Relaxed surfaces of Cu2In2Se3S (C2)

Miller indices refer to the conventional cell with roughly a = 13.0 Å, b = 5.8 Å, c = 5.8 Å, beta = 116.5°. A slab's termination, or an adsorbate's site, needn't be the most stable one. Unless it was free, the lattice is the bulk crystal's, which may come from another functional.

A (110) slab (6 Cu, 6 In, 3 S and 9 Se atoms), relaxed in r2SCAN with the first 10 atoms held:
24
Lattice="5.7362 0 0 -2.8637 6.4385 0 0 0 29.1365" pbc="T T F"
Se 2.872 1.938 11.709
Cu 4.397 0.126 12.299
Se 0.195 4.597 12.832
Cu 1.348 2.563 13.509
S 0.004 0.798 14.005
In -1.45 5.281 14.735
Se 2.687 3.328 15.399
In 4.332 1.399 16.004
Se 0.009 5.83 16.838
Cu 1.534 4.019 17.428
Se 2.806 0.701 7.358
Cu 4.351 2.176 8.058
Cu 0.978 5.52 8.69
S 0.112 3.427 8.946
In 1.554 1.373 9.498
Se 2.724 5.928 10.255
In -1.428 3.95 10.891
Se 0.171 2.048 17.974
Cu 1.455 0.098 18.713
S 2.985 4.696 19.052
In 4.262 2.654 19.935
In 1.066 5.108 20.521
Se 2.609 0.824 20.705
Se 0.031 3.297 21.903

A (101) slab (12 Cu, 12 In, 6 S and 18 Se atoms), relaxed in r2SCAN:
48
Lattice="5.7261 0 0 0 16.2617 0 0 0 24.7743" pbc="T T F"
Se 1.216 6.296 7.003
Se 1.46 10.247 7.072
S 1.294 2.11 7.174
Se 1.413 14.118 7.192
In 2.392 4.262 7.806
Cu 2.362 8.185 7.777
In 2.402 0.086 7.962
Cu 2.501 12.145 7.966
Cu 0.137 2.031 9.134
In 0.017 10.119 9.147
Cu 0.32 6.11 9.217
Se 4.295 7.927 9.167
Se 4.479 4.079 9.327
S 4.159 12.104 9.434
In 5.679 14.043 9.365
Se 4.404 0.109 9.554
Se 1.49 1.908 11.202
S 1.32 6.071 11.291
In 2.833 8.13 11.301
Cu 2.854 12.123 11.299
In 2.89 4.12 11.427
Se 1.59 14.219 11.408
Se 1.339 10.244 11.451
Cu 2.961 16.233 11.555
Cu 0.098 6.051 13.219
In 0.027 1.902 13.347
Se 4.202 12.04 13.323
Se 4.453 8.065 13.366
Cu 5.717 10.161 13.476
In 5.696 14.154 13.474
S 4.183 16.213 13.483
Se 4.353 4.114 13.572
Se 1.541 5.914 15.22
S 1.296 10.18 15.34
Se 1.616 1.943 15.448
In 2.816 8.241 15.409
Cu 3 3.991 15.641
In 2.88 12.165 15.627
Se 1.432 14.356 15.607
Cu 3.183 16.174 15.557
In 5.265 5.937 16.812
Cu 5.364 10.139 16.808
In 5.255 1.76 16.968
Cu 5.225 14.099 16.997
S 4.158 3.912 17.601
Se 4.276 8.166 17.582
Se 4.323 12.037 17.702
Se 4.079 15.988 17.771

A (110) slab (6 Cu, 6 In, 3 S and 9 Se atoms), relaxed in r2SCAN with the first 10 atoms held:
24
Lattice="5.7362 0 0 -2.8637 6.4385 0 0 0 29.2299" pbc="T T F"
Cu 1.348 5.109 11.802
S 0.004 3.344 12.299
In 1.413 1.389 13.028
Se 2.687 5.874 13.692
In -1.405 3.945 14.297
Se 2.872 1.938 15.131
Cu 4.397 0.126 15.721
Se 0.195 4.597 16.255
Cu 1.348 2.563 16.931
S 0.004 0.798 17.428
S 0.015 5.886 7.282
Se -0.277 1.933 8.39
In 1.013 4.108 8.518
In 1.434 0.149 9.115
Se 2.983 4.488 10.091
Cu 4.515 2.593 10.513
Se 3.039 0.714 11.126
In -1.443 5.309 18.152
Se 2.776 3.259 18.778
In 4.484 1.392 19.555
Se 0.13 5.734 20.215
Cu 1.137 3.403 20.415
Cu 1.437 0.718 21.067
Se -0.173 2.101 21.795

A (20-1) slab (6 Cu, 6 In, 3 S and 9 Se atoms), relaxed in r2SCAN with the first 10 atoms held:
24
Lattice="5.7261 0 0 2.8631 6.4427 0 0 0 29.2251" pbc="T T F"
Se 7.081 5.058 11.786
Cu 5.729 3.095 12.305
S 1.232 1.279 12.9
Cu 2.866 5.905 13.496
Se 4.218 3.942 14.015
In 2.755 1.928 14.798
Se 4.395 0 15.468
In 5.618 4.515 16.138
Se 1.355 2.5 16.921
Cu 5.729 0.538 17.439
S 7.203 3.787 7.513
Cu 5.682 5.158 8.088
Cu 5.954 2.493 8.748
Se 1.233 0.147 8.876
In 2.648 4.481 9.565
Se 4.309 2.588 10.386
In 2.722 0.586 10.994
S 4.117 5.165 18.039
Cu 2.794 3.422 18.677
Se 4.115 1.362 19.077
In 5.632 5.702 20.005
In 6.047 1.75 20.693
Se 7.356 3.924 20.732
Se 4.198 6.339 22.025

A (11-1) slab (6 Cu, 6 In, 3 S and 9 Se atoms), relaxed in r2SCAN with the first 8 atoms held:
24
Lattice="7.0466 0 0 -2.3889 6.6331 0 0 0 24.729" pbc="T T F"
Se 5.314 2.542 11.223
In 2.871 6.567 11.316
Cu 0.595 3.209 11.476
Se 0.44 5.644 11.488
S 1.662 2.36 13.295
Cu 1.729 0.089 13.373
In 4.021 3.237 13.376
Se 4.112 5.849 13.506
Se 5.015 2.27 7.092
Se 0.561 5.832 7.182
In 0.054 3.398 7.851
Cu 5.025 0.104 7.971
Cu 4.249 3.337 9.098
S 4.044 5.634 9.282
In -0.678 6.624 9.319
Se 1.87 2.577 9.49
Se 0.672 5.892 15.268
In 0.55 3.302 15.363
Se 5.195 2.275 15.509
Cu 3.079 6.442 15.674
In 1.243 0.073 16.908
Cu 3.75 3.574 16.863
Se 1.719 2.528 17.553
S 3.883 5.629 17.604

A (001) slab (6 Cu, 6 In, 3 S and 9 Se atoms), relaxed in r2SCAN with the first 10 atoms held:
24
Lattice="5.7261 0 0 2.8631 6.4388 0 0 0 29.3965" pbc="T T F"
Se 4.218 1.331 11.951
Cu 5.729 3.206 12.308
Se 4.395 5.102 13.068
Cu 2.866 0.56 13.829
Se 1.355 2.435 14.186
In 2.755 4.474 15.01
S 6.958 6.378 15.637
In 5.618 1.844 16.265
Se 4.218 3.882 17.089
Cu 5.729 5.757 17.445
Se 4.072 2.696 7.611
Cu 5.663 1.249 8.271
Cu 5.486 3.831 9.04
Se 4.358 6.232 9.06
In 2.872 1.939 9.768
S 7.05 3.799 10.562
In 2.796 5.781 11.117
Se 1.511 1.207 18.213
Cu 2.914 3.062 18.997
Se 7.159 4.998 19.283
In 5.626 0.661 20.234
S 4.027 2.44 20.859
In 5.195 4.568 20.867
Se 4.162 6.373 22.248
